Relaxed structures: Fm-3m SrF2(111) on Pnma SrGd2O4(001)

5 cells of SrF2(111) on 2 of SrGd2O4(001), with [1-21] along [010]; the film is strained by −1.5% and −2.4% in the plane and +1.8% along its normal. The learned potential PET-MAD placed the film on the substrate, for up to three pairs of terminations. DFT then relaxed up to 6 Å on each side of the interface, with the rest of the substrate held and the rest of the film rigid, and the same atoms of each slab alone.

The interface (60 F, 32 Gd, 64 O and 46 Sr atoms), relaxed in r2SCAN+rVV10:
202
Lattice="-6.9009 0 0 -3.4505 -10.0542 0 0 0 56" pbc="T T F"
O -6.037 -4.756 6.58
O -2.586 -4.756 6.58
O -7.763 -7.879 7.208
O -4.312 -7.879 7.208
Sr -6.038 -2.558 7.339
Sr -2.587 -2.558 7.339
Gd -7.763 -5.678 7.505
Gd -4.312 -5.678 7.505
Gd -9.488 -9.071 7.705
Gd -6.038 -9.071 7.705
O -4.313 -0.697 7.801
O -0.863 -0.697 7.801
O -7.763 -3.575 8.822
O -4.313 -3.575 8.822
O -6.039 -6.241 9.189
O -2.589 -6.241 9.189
O -9.489 -9.345 9.84
O -6.038 -9.345 9.84
Gd -4.313 -0.832 10.226
Gd -0.862 -0.832 10.226
Gd -6.038 -4.276 10.27
Gd -2.588 -4.276 10.27
Sr -7.764 -7.463 10.606
Sr -4.314 -7.463 10.606
O -6.038 -2.099 11.033
O -2.588 -2.099 11.033
O -7.763 -4.92 11.471
O -4.313 -4.92 11.471
O -7.763 -9.947 12.268
O -4.313 -9.947 12.268
O -6.038 -7.181 12.714
O -2.588 -7.181 12.714
Sr -4.313 -2.513 13.075
Sr -0.863 -2.513 13.075
Gd -9.489 -9.307 13.517
Gd -6.038 -9.307 13.517
Gd -7.763 -5.859 13.539
Gd -4.313 -5.859 13.539
O -6.038 -4.299 13.914
O -2.588 -4.299 13.914
O -6.038 -1.311 14.649
O -2.588 -1.311 14.649
O -7.763 -8.743 15.081
O -4.313 -8.743 15.081
O -7.763 -5.755 15.816
O -4.313 -5.755 15.816
Gd -6.038 -4.195 16.191
Gd -2.588 -4.195 16.191
Gd -4.313 -0.748 16.213
Gd -0.863 -0.748 16.213
Sr -6.038 -7.541 16.655
Sr -2.588 -7.541 16.655
O -7.763 -2.873 17.016
O -4.313 -2.873 17.016
O -6.038 -0.107 17.461
O -2.588 -0.107 17.461
O -6.038 -5.135 18.258
O -2.588 -5.135 18.258
O -7.763 -7.9 18.704
O -4.313 -7.9 18.704
Sr -6.038 -2.514 19.065
Sr -2.588 -2.514 19.065
Gd -9.489 -9.222 19.529
Gd -6.038 -9.222 19.529
Gd -7.763 -5.775 19.507
Gd -4.313 -5.775 19.507
O -4.313 -0.728 19.904
O -0.863 -0.728 19.904
O -7.763 -3.716 20.639
O -4.313 -3.716 20.639
O -6.038 -6.338 21.071
O -2.588 -6.338 21.071
O -9.489 -9.326 21.806
O -6.038 -9.326 21.806
Gd -6.038 -4.28 22.203
Gd -2.588 -4.28 22.203
Gd -4.313 -0.832 22.181
Gd -0.863 -0.832 22.181
Sr -7.763 -7.54 22.645
Sr -4.313 -7.54 22.645
O -6.038 -2.154 23.006
O -2.588 -2.154 23.006
O -7.763 -4.92 23.452
O -4.313 -4.92 23.452
O -7.762 -9.926 24.203
O -4.293 -9.924 24.203
O -6.052 -7.154 24.69
O -2.602 -7.156 24.698
Sr -4.329 -2.508 25.07
Sr -0.868 -2.508 25.067
Gd -6.027 -9.317 25.436
Gd -9.475 -9.319 25.452
Gd -7.792 -5.855 25.525
Gd -4.33 -5.859 25.53
O -2.619 -4.269 25.905
O -6.069 -4.306 25.951
O -6.025 -1.276 26.561
O -2.575 -1.284 26.589
O -7.705 -8.716 26.974
O -4.329 -8.727 26.984
O -7.863 -5.753 27.844
O -4.318 -5.776 27.846
Gd -2.67 -4.103 28.149
Gd -6.124 -4.196 28.188
Gd -4.247 -0.753 28.196
Gd -0.799 -0.731 28.173
Sr -9.455 -7.627 28.453
Sr -6.052 -7.587 28.458
O -7.829 -2.881 28.809
O -4.433 -2.893 28.782
O -9.419 -9.925 29.221
O -2.508 -0.036 29.526
F -6.046 -5.544 30.232
F -7.64 -7.708 30.259
F -2.858 -4.178 30.619
F -3.402 -7.604 30.715
Sr -1.803 -1.939 31.336
F -6.406 -1.846 31.271
Sr -8.917 -9.769 31.559
Sr -5.14 -3.754 31.634
Sr -5.492 -7.836 31.779
Sr -8.748 -5.985 31.757
F -4.364 -9.816 32.437
F -7.527 -4.05 32.45
F -3.977 -1.67 32.36
F -4.231 -5.865 32.586
F -7.69 -7.936 32.743
F -5.271 -3.799 34.124
F -1.84 -1.897 34.084
F -8.83 -9.918 34.151
F -5.342 -7.868 34.207
F -8.788 -5.874 34.201
Sr -4.197 -9.925 34.996
Sr -7.61 -3.848 34.994
Sr -4.151 -1.82 34.978
Sr -7.654 -7.9 35.126
Sr -4.186 -5.853 35.068
F -6.487 -9.892 35.903
F -3.037 -7.881 35.903
F -6.487 -5.87 35.903
F -3.037 -3.859 35.903
F -6.487 -1.848 35.903
F -4.177 -9.891 37.558
F -7.627 -7.88 37.558
F -4.177 -5.869 37.558
F -7.627 -3.858 37.558
F -4.177 -1.847 37.558
Sr -6.482 -9.891 38.428
Sr -3.031 -7.88 38.428
Sr -6.482 -5.869 38.428
Sr -3.031 -3.859 38.428
Sr -6.482 -1.848 38.428
F -8.787 -9.892 39.298
F -5.337 -7.881 39.298
F -8.787 -5.87 39.298
F -5.337 -3.859 39.298
F -1.887 -1.848 39.298
F -6.477 -9.891 40.953
F -3.027 -7.88 40.953
F -6.477 -5.869 40.953
F -3.027 -3.858 40.953
F -6.477 -1.847 40.953
Sr -8.782 -9.891 41.823
Sr -5.332 -7.88 41.823
Sr -8.782 -5.869 41.823
Sr -5.332 -3.859 41.823
Sr -1.881 -1.848 41.823
F -4.187 -9.892 42.693
F -7.637 -7.881 42.693
F -4.187 -5.87 42.693
F -7.637 -3.859 42.693
F -4.187 -1.848 42.693
F -8.778 -9.891 44.348
F -5.327 -7.88 44.348
F -8.778 -5.869 44.348
F -5.327 -3.858 44.348
F -1.877 -1.847 44.348
Sr -4.186 -9.891 45.22
Sr -7.637 -7.88 45.22
Sr -4.186 -5.869 45.22
Sr -7.637 -3.858 45.22
Sr -4.186 -1.847 45.22
F -6.486 -9.89 46.096
F -3.035 -7.88 46.096
F -6.486 -5.869 46.096
F -3.035 -3.858 46.096
F -6.486 -1.847 46.096
F -4.175 -9.894 47.72
F -7.625 -7.883 47.72
F -4.175 -5.872 47.72
F -7.625 -3.862 47.72
F -4.175 -1.851 47.72
Sr -6.48 -9.895 48.6
Sr -3.03 -7.884 48.6
Sr -6.48 -5.873 48.6
Sr -3.03 -3.863 48.6
Sr -6.48 -1.852 48.6
F -8.781 -9.892 49.464
F -5.331 -7.881 49.464
F -8.781 -5.87 49.464
F -5.331 -3.859 49.464
F -1.88 -1.848 49.464

The strained slab of Fm-3m SrF2(111) alone (60 F and 30 Sr atoms), relaxed in r2SCAN+rVV10:
90
Lattice="-6.9009 0 0 -3.4505 -10.0542 0 0 0 32" pbc="T T F"
F -6.51 -9.903 6.66
F -3.06 -7.893 6.66
F -6.51 -5.882 6.66
F -3.06 -3.871 6.66
F -6.51 -1.86 6.66
Sr -8.814 -9.903 7.526
Sr -5.363 -7.892 7.526
Sr -8.814 -5.881 7.526
Sr -5.363 -3.87 7.526
Sr -1.913 -1.86 7.526
F -4.217 -9.903 8.406
F -7.667 -7.892 8.406
F -4.217 -5.881 8.406
F -7.667 -3.87 8.406
F -4.217 -1.86 8.406
F -8.806 -9.901 10.028
F -5.356 -7.891 10.028
F -8.806 -5.88 10.028
F -5.356 -3.869 10.028
F -1.905 -1.858 10.028
Sr -4.211 -9.901 10.905
Sr -7.661 -7.89 10.905
Sr -4.211 -5.879 10.905
Sr -7.661 -3.868 10.905
Sr -4.211 -1.857 10.905
F -6.516 -9.901 11.779
F -3.066 -7.89 11.779
F -6.516 -5.879 11.779
F -3.066 -3.868 11.779
F -6.516 -1.857 11.779
F -4.206 -9.9 13.434
F -7.657 -7.889 13.434
F -4.206 -5.878 13.434
F -7.657 -3.867 13.434
F -4.206 -1.856 13.434
Sr -6.511 -9.9 14.305
Sr -3.061 -7.889 14.305
Sr -6.511 -5.878 14.305
Sr -3.061 -3.868 14.305
Sr -6.511 -1.857 14.305
F -8.817 -9.901 15.174
F -5.366 -7.89 15.174
F -8.817 -5.879 15.174
F -5.366 -3.868 15.174
F -1.916 -1.857 15.174
F -6.507 -9.9 16.829
F -3.056 -7.889 16.829
F -6.507 -5.878 16.829
F -3.056 -3.867 16.829
F -6.507 -1.856 16.829
Sr -8.812 -9.9 17.699
Sr -5.361 -7.889 17.699
Sr -8.812 -5.878 17.699
Sr -5.361 -3.868 17.699
Sr -1.911 -1.857 17.699
F -4.216 -9.901 18.569
F -7.667 -7.89 18.569
F -4.216 -5.879 18.569
F -7.667 -3.868 18.569
F -4.216 -1.857 18.569
F -8.807 -9.9 20.224
F -5.356 -7.889 20.224
F -8.807 -5.878 20.224
F -5.356 -3.867 20.224
F -1.906 -1.856 20.224
Sr -4.216 -9.9 21.096
Sr -7.666 -7.889 21.096
Sr -4.216 -5.878 21.096
Sr -7.666 -3.867 21.096
Sr -4.216 -1.856 21.096
F -6.515 -9.899 21.973
F -3.065 -7.888 21.973
F -6.515 -5.878 21.973
F -3.065 -3.867 21.973
F -6.515 -1.856 21.973
F -4.204 -9.903 23.597
F -7.655 -7.892 23.597
F -4.204 -5.881 23.597
F -7.655 -3.87 23.597
F -4.204 -1.86 23.597
Sr -6.51 -9.904 24.477
Sr -3.059 -7.893 24.477
Sr -6.51 -5.882 24.477
Sr -3.059 -3.872 24.477
Sr -6.51 -1.861 24.477
F -8.811 -9.901 25.34
F -5.36 -7.89 25.34
F -8.811 -5.879 25.34
F -5.36 -3.868 25.34
F -1.91 -1.857 25.34
